Relaxed surfaces of Gd4Cu2O (I4/mmm)

Miller indices refer to the conventional cell with roughly a = 4.7 Å, c = 14.0 Å. A slab's termination, or an adsorbate's site, needn't be the most stable one. Unless it was free, the lattice is the bulk crystal's, which may come from another functional.

A (102) slab (12 Cu, 24 Gd and 6 O atoms), relaxed in r2SCAN:
42
Lattice="4.7269 0 0 0 16.8106 0 0 0 27.0232" pbc="T T F"
Cu 2.363 13.061 8.15
Gd 0 15.038 8.438
Gd 0 7.263 8.598
Gd 0 1.598 8.801
O 2.363 7.307 8.866
Gd 0 11.69 9.442
Cu 2.363 16.75 9.463
Cu 0 4.231 9.645
Gd 2.363 5.458 10.285
Gd 2.363 8.896 10.594
O 0 14.067 10.554
Gd 2.363 14.168 10.635
Gd 2.363 2.062 11.316
Cu 0 7.092 11.456
Cu 2.363 11.446 11.605
Gd 0 16.235 12.028
O 2.363 4.413 12.448
Gd 0 4.447 12.487
Gd 0 12.771 12.579
Gd 0 9.27 13.268
Cu 0 1.704 13.522
Cu 2.363 14.2 13.514
Gd 2.363 6.636 13.767
Gd 2.363 3.133 14.456
Gd 2.363 11.459 14.549
O 0 11.493 14.588
Gd 2.363 16.48 15.007
Cu 0 4.458 15.431
Cu 2.363 8.813 15.58
Gd 0 13.843 15.719
Gd 0 1.736 16.4
Gd 0 7.008 16.441
O 2.363 1.837 16.482
Gd 0 10.445 16.749
Cu 2.363 11.67 17.391
Gd 2.363 4.211 17.594
Cu 0 15.964 17.574
O 0 8.596 18.169
Gd 2.363 14.302 18.235
Gd 2.363 8.641 18.439
Gd 2.363 0.861 18.597
Cu 0 2.837 18.887

A (102) slab with H added as an adsorbate (24 Cu, 48 Gd, 1 H and 12 O atoms, net moment 1 μB), relaxed in r2SCAN with the first 44 atoms held:
85
Lattice="9.4538 0 0 0 16.8106 0 0 0 27.0232" pbc="T T F"
Cu 2.363 13.061 6.9
Cu 7.09 13.061 6.9
Gd 0 15.038 7.188
Gd 4.727 15.038 7.188
Gd 0 7.263 7.348
Gd 4.727 7.263 7.348
Gd 0 1.598 7.551
Gd 4.727 1.598 7.551
O 2.363 7.307 7.616
O 7.09 7.307 7.616
Gd 0 11.69 8.192
Gd 4.727 11.69 8.192
Cu 2.363 16.75 8.213
Cu 7.09 16.75 8.213
Cu 0 4.231 8.395
Cu 4.727 4.231 8.395
Gd 2.363 5.458 9.035
Gd 7.09 5.458 9.035
Gd 2.363 8.896 9.344
Gd 7.09 8.896 9.344
O 0 14.067 9.304
O 4.727 14.067 9.304
Gd 2.363 14.168 9.385
Gd 7.09 14.168 9.385
Gd 2.363 2.062 10.066
Gd 7.09 2.062 10.066
Cu 0 7.092 10.206
Cu 4.727 7.092 10.206
Cu 2.363 11.446 10.355
Cu 7.09 11.446 10.355
Gd 0 16.235 10.778
Gd 4.727 16.235 10.778
Gd 0 4.447 11.237
O 2.363 4.413 11.198
Gd 4.727 4.447 11.237
O 7.09 4.413 11.198
Gd 0 12.771 11.329
Gd 4.727 12.771 11.329
Gd 0 9.27 12.018
Gd 4.727 9.27 12.018
Cu 0 1.704 12.272
Cu 4.727 1.704 12.272
Cu 2.363 14.2 12.264
Cu 7.09 14.2 12.264
Gd 2.363 6.65 12.467
Gd 7.09 6.61 12.611
Gd 7.09 3.103 13.192
Gd 2.363 3.153 13.219
Gd 2.363 11.471 13.285
O 4.729 11.486 13.33
Gd 7.09 11.465 13.307
O 9.452 11.486 13.33
Gd 2.363 16.481 13.746
Gd 7.09 16.462 13.759
Cu 4.74 4.438 14.176
Cu 9.441 4.438 14.176
Cu 2.363 8.82 14.3
Cu 7.09 8.81 14.325
Gd 0.012 13.831 14.477
Gd 4.715 13.831 14.477
Gd 0 1.721 15.15
Gd 4.727 1.721 15.15
O 2.363 1.828 15.24
O 7.09 1.818 15.232
Gd 0.183 6.936 15.273
Gd 4.544 6.936 15.273
Gd 0.015 10.398 15.472
Gd 4.712 10.398 15.472
Cu 7.09 11.594 16.142
Cu 2.363 11.655 16.143
Gd 7.09 4.194 16.325
Cu 4.731 15.939 16.329
Cu 9.45 15.939 16.329
Gd 2.363 4.125 16.378
H 2.363 6.488 16.67
O 0.046 8.559 16.929
O 4.681 8.559 16.929
Gd 7.09 14.248 16.969
Gd 2.363 14.265 17.017
Gd 7.09 8.571 17.1
Gd 7.09 0.822 17.335
Gd 2.363 8.702 17.267
Gd 2.363 0.812 17.352
Cu 4.733 2.799 17.648
Cu 9.448 2.799 17.648

A (102) slab with H added as an adsorbate (24 Cu, 48 Gd, 1 H and 12 O atoms, net moment 0.9 μB), relaxed in r2SCAN with the first 44 atoms held:
85
Lattice="9.4538 0 0 0 16.8106 0 0 0 27.0232" pbc="T T F"
Cu 2.363 13.061 6.9
Cu 7.09 13.061 6.9
Gd 0 15.038 7.188
Gd 4.727 15.038 7.188
Gd 0 7.263 7.348
Gd 4.727 7.263 7.348
Gd 0 1.598 7.551
Gd 4.727 1.598 7.551
O 2.363 7.307 7.616
O 7.09 7.307 7.616
Gd 0 11.69 8.192
Gd 4.727 11.69 8.192
Cu 2.363 16.75 8.213
Cu 7.09 16.75 8.213
Cu 0 4.231 8.395
Cu 4.727 4.231 8.395
Gd 2.363 5.458 9.035
Gd 7.09 5.458 9.035
Gd 2.363 8.896 9.344
Gd 7.09 8.896 9.344
O 0 14.067 9.304
O 4.727 14.067 9.304
Gd 2.363 14.168 9.385
Gd 7.09 14.168 9.385
Gd 2.363 2.062 10.066
Gd 7.09 2.062 10.066
Cu 0 7.092 10.206
Cu 4.727 7.092 10.206
Cu 2.363 11.446 10.355
Cu 7.09 11.446 10.355
Gd 0 16.235 10.778
Gd 4.727 16.235 10.778
Gd 0 4.447 11.237
O 2.363 4.413 11.198
Gd 4.727 4.447 11.237
O 7.09 4.413 11.198
Gd 0 12.771 11.329
Gd 4.727 12.771 11.329
Gd 0 9.27 12.018
Gd 4.727 9.27 12.018
Cu 0 1.704 12.272
Cu 4.727 1.704 12.272
Cu 2.363 14.2 12.264
Cu 7.09 14.2 12.264
Gd 2.344 6.63 12.536
Gd 7.146 6.63 12.52
Gd 2.359 3.133 13.208
Gd 7.077 3.129 13.204
O -0.001 11.483 13.324
Gd 2.364 11.456 13.291
O 4.726 11.498 13.346
Gd 7.089 11.463 13.31
Gd 2.339 16.482 13.756
Gd 7.1 16.476 13.758
Cu 4.711 4.454 14.201
Cu 9.441 4.451 14.16
Cu 2.362 8.793 14.316
Cu 7.096 8.82 14.321
Gd 0.005 13.82 14.482
Gd 4.711 13.857 14.463
Gd 4.796 7.048 15.104
Gd 4.712 1.718 15.152
O 2.35 1.838 15.236
O 7.077 1.833 15.232
Gd 9.441 1.756 15.15
Gd 0.052 6.905 15.335
Gd 0.021 10.39 15.476
Gd 4.711 10.463 15.511
Cu 7.11 11.622 16.148
Cu 2.344 11.703 16.13
Gd 2.352 4.222 16.346
Gd 7.04 4.196 16.347
Cu 4.72 15.959 16.34
Cu 9.437 15.957 16.315
H 1.755 6.383 16.91
O 4.686 8.549 16.879
O 9.399 8.607 16.937
Gd 2.362 14.312 17.008
Gd 7.074 14.272 16.971
Gd 2.372 8.556 17.161
Gd 7.1 8.642 17.187
Gd 7.089 0.843 17.341
Gd 2.331 0.865 17.35
Cu 4.701 2.809 17.648
Cu 9.43 2.863 17.63

A (102) slab with H added as an adsorbate (24 Cu, 48 Gd, 1 H and 12 O atoms), relaxed in r2SCAN with the first 44 atoms held:
85
Lattice="9.4538 0 0 0 16.8106 0 0 0 27.0232" pbc="T T F"
Cu 2.363 13.061 6.9
Cu 7.09 13.061 6.9
Gd 0 15.038 7.188
Gd 4.727 15.038 7.188
Gd 0 7.263 7.348
Gd 4.727 7.263 7.348
Gd 0 1.598 7.551
Gd 4.727 1.598 7.551
O 2.363 7.307 7.616
O 7.09 7.307 7.616
Gd 0 11.69 8.192
Gd 4.727 11.69 8.192
Cu 2.363 16.75 8.213
Cu 7.09 16.75 8.213
Cu 0 4.231 8.395
Cu 4.727 4.231 8.395
Gd 2.363 5.458 9.035
Gd 7.09 5.458 9.035
Gd 2.363 8.896 9.344
Gd 7.09 8.896 9.344
O 0 14.067 9.304
O 4.727 14.067 9.304
Gd 2.363 14.168 9.385
Gd 7.09 14.168 9.385
Gd 2.363 2.062 10.066
Gd 7.09 2.062 10.066
Cu 0 7.092 10.206
Cu 4.727 7.092 10.206
Cu 2.363 11.446 10.355
Cu 7.09 11.446 10.355
Gd 0 16.235 10.778
Gd 4.727 16.235 10.778
Gd 0 4.447 11.237
O 2.363 4.413 11.198
Gd 4.727 4.447 11.237
O 7.09 4.413 11.198
Gd 0 12.771 11.329
Gd 4.727 12.771 11.329
Gd 0 9.27 12.018
Gd 4.727 9.27 12.018
Cu 0 1.704 12.272
Cu 4.727 1.704 12.272
Cu 2.363 14.2 12.264
Cu 7.09 14.2 12.264
Gd 2.363 6.634 12.511
Gd 7.091 6.634 12.511
Gd 2.361 3.134 13.204
Gd 7.092 3.134 13.204
O 0 11.498 13.334
Gd 2.368 11.455 13.301
O 4.727 11.499 13.345
Gd 7.085 11.455 13.301
Gd 2.332 16.49 13.769
Gd 7.122 16.49 13.769
Cu 0 4.482 14.17
Cu 4.727 4.476 14.183
Cu 2.366 8.809 14.321
Cu 7.088 8.809 14.321
Gd 0 13.792 14.506
Gd 4.727 13.864 14.462
Gd 4.727 1.75 15.145
Gd 0 1.779 15.182
O 2.364 1.863 15.242
O 7.089 1.863 15.242
Gd 0 7.009 15.187
Gd 4.727 7.04 15.181
Gd 0 10.416 15.481
Gd 4.727 10.48 15.519
Cu 2.341 11.701 16.154
Cu 7.113 11.701 16.154
Gd 2.386 4.256 16.33
Gd 7.068 4.256 16.33
Cu 0 16.004 16.267
Cu 4.727 15.997 16.323
H 0 14.358 16.72
O 0 8.588 16.917
O 4.727 8.624 16.916
Gd 2.356 14.351 17.002
Gd 7.098 14.351 17.002
Gd 2.366 8.646 17.19
Gd 7.088 8.646 17.19
Gd 2.374 0.923 17.373
Gd 7.08 0.923 17.373
Cu 0 2.928 17.644
Cu 4.727 2.879 17.634

A (102) slab with S added as an adsorbate (24 Cu, 48 Gd, 12 O and 1 S atoms, net moment 0.6 μB), relaxed in r2SCAN with the first 44 atoms held:
85
Lattice="9.4538 0 0 0 16.8106 0 0 0 27.0232" pbc="T T F"
Cu 2.363 13.061 6.9
Cu 7.09 13.061 6.9
Gd 0 15.038 7.188
Gd 4.727 15.038 7.188
Gd 0 7.263 7.348
Gd 4.727 7.263 7.348
Gd 0 1.598 7.551
Gd 4.727 1.598 7.551
O 2.363 7.307 7.616
O 7.09 7.307 7.616
Gd 0 11.69 8.192
Gd 4.727 11.69 8.192
Cu 2.363 16.75 8.213
Cu 7.09 16.75 8.213
Cu 0 4.231 8.395
Cu 4.727 4.231 8.395
Gd 2.363 5.458 9.035
Gd 7.09 5.458 9.035
Gd 2.363 8.896 9.344
Gd 7.09 8.896 9.344
O 0 14.067 9.304
O 4.727 14.067 9.304
Gd 2.363 14.168 9.385
Gd 7.09 14.168 9.385
Gd 2.363 2.062 10.066
Gd 7.09 2.062 10.066
Cu 0 7.092 10.206
Cu 4.727 7.092 10.206
Cu 2.363 11.446 10.355
Cu 7.09 11.446 10.355
Gd 0 16.235 10.778
Gd 4.727 16.235 10.778
Gd 0 4.447 11.237
O 2.363 4.413 11.198
Gd 4.727 4.447 11.237
O 7.09 4.413 11.198
Gd 0 12.771 11.329
Gd 4.727 12.771 11.329
Gd 0 9.27 12.018
Gd 4.727 9.27 12.018
Cu 0 1.704 12.272
Cu 4.727 1.704 12.272
Cu 2.363 14.2 12.264
Cu 7.09 14.2 12.264
Gd 2.363 6.646 12.533
Gd 7.091 6.606 12.706
Gd 7.091 3.114 13.203
Gd 2.363 3.172 13.243
Gd 2.363 11.46 13.245
O -0.001 11.481 13.298
O 4.727 11.479 13.298
Gd 7.09 11.467 13.285
Gd 2.367 16.477 13.711
Gd 7.087 16.451 13.734
Cu 4.745 4.471 14.211
Cu 9.437 4.472 14.213
Cu 2.364 8.819 14.358
Cu 7.093 8.841 14.372
Gd 0.031 13.834 14.481
Gd 4.697 13.829 14.483
Gd 4.732 1.668 15.128
Gd 9.45 1.66 15.126
O 2.364 1.747 15.222
O 7.091 1.784 15.223
Gd 0.028 10.411 15.442
Gd 4.695 10.406 15.442
Gd 0.255 6.935 15.53
Gd 4.473 6.934 15.53
Cu 7.086 11.586 16.101
Cu 2.364 11.731 16.074
Cu 4.748 15.881 16.35
Gd 7.095 4.079 16.383
Cu 9.435 15.884 16.351
Gd 2.36 3.869 16.524
O 0.027 8.728 17.008
O 4.719 8.723 17.006
Gd 7.093 14.168 16.989
Gd 2.363 14.187 17.094
Gd 7.086 8.733 17.181
Gd 2.367 0.612 17.339
Gd 7.089 0.702 17.315
S 2.369 6.353 17.397
Gd 2.355 8.983 17.459
Cu 4.773 2.549 17.698
Cu 9.408 2.54 17.697

A (102) slab (24 Cu, 48 Gd and 12 O atoms, net moment 1.1 μB), relaxed in r2SCAN with the first 44 atoms held:
84
Lattice="9.4538 0 0 0 16.8106 0 0 0 27.0232" pbc="T T F"
Cu 2.363 13.061 6.9
Cu 7.09 13.061 6.9
Gd 0 15.038 7.188
Gd 4.727 15.038 7.188
Gd 0 7.263 7.348
Gd 4.727 7.263 7.348
Gd 0 1.598 7.551
Gd 4.727 1.598 7.551
O 2.363 7.307 7.616
O 7.09 7.307 7.616
Gd 0 11.69 8.192
Gd 4.727 11.69 8.192
Cu 2.363 16.75 8.213
Cu 7.09 16.75 8.213
Cu 0 4.231 8.395
Cu 4.727 4.231 8.395
Gd 2.363 5.458 9.035
Gd 7.09 5.458 9.035
Gd 2.363 8.896 9.344
Gd 7.09 8.896 9.344
O 0 14.067 9.304
O 4.727 14.067 9.304
Gd 2.363 14.168 9.385
Gd 7.09 14.168 9.385
Gd 2.363 2.062 10.066
Gd 7.09 2.062 10.066
Cu 0 7.092 10.206
Cu 4.727 7.092 10.206
Cu 2.363 11.446 10.355
Cu 7.09 11.446 10.355
Gd 0 16.235 10.778
Gd 4.727 16.235 10.778
Gd 0 4.447 11.237
O 2.363 4.413 11.198
Gd 4.727 4.447 11.237
O 7.09 4.413 11.198
Gd 0 12.771 11.329
Gd 4.727 12.771 11.329
Gd 0 9.27 12.018
Gd 4.727 9.27 12.018
Cu 0 1.704 12.272
Cu 4.727 1.704 12.272
Cu 2.363 14.2 12.264
Cu 7.09 14.2 12.264
Gd 7.089 6.632 12.535
Gd 2.364 6.632 12.556
Gd 2.363 3.121 13.197
Gd 7.091 3.127 13.203
Gd 2.363 11.445 13.288
O 0.001 11.488 13.331
O 4.726 11.487 13.33
Gd 7.09 11.462 13.303
Gd 2.364 16.479 13.758
Gd 7.09 16.47 13.763
Cu 0.003 4.45 14.177
Cu 4.724 4.45 14.176
Cu 2.364 8.8 14.344
Cu 7.091 8.82 14.328
Gd 0.017 13.832 14.478
Gd 4.71 13.831 14.478
Gd 4.729 1.731 15.147
Gd 9.451 1.729 15.147
O 2.363 1.845 15.237
O 7.09 1.831 15.231
Gd 0.01 6.98 15.232
Gd 4.715 6.978 15.235
Gd 0.012 10.427 15.487
Gd 4.715 10.425 15.485
Cu 7.09 11.641 16.144
Cu 2.364 11.732 16.107
Gd 2.362 4.171 16.322
Cu -0.001 15.961 16.324
Cu 4.728 15.961 16.322
Gd 7.092 4.197 16.35
O 0.002 8.597 16.925
O 4.729 8.598 16.926
Gd 2.364 14.323 17.017
Gd 7.091 14.286 16.979
Gd 2.363 8.625 17.2
Gd 7.09 8.651 17.188
Gd 7.09 0.849 17.347
Gd 2.364 0.867 17.355
Cu 4.731 2.832 17.637
Cu 9.45 2.829 17.638
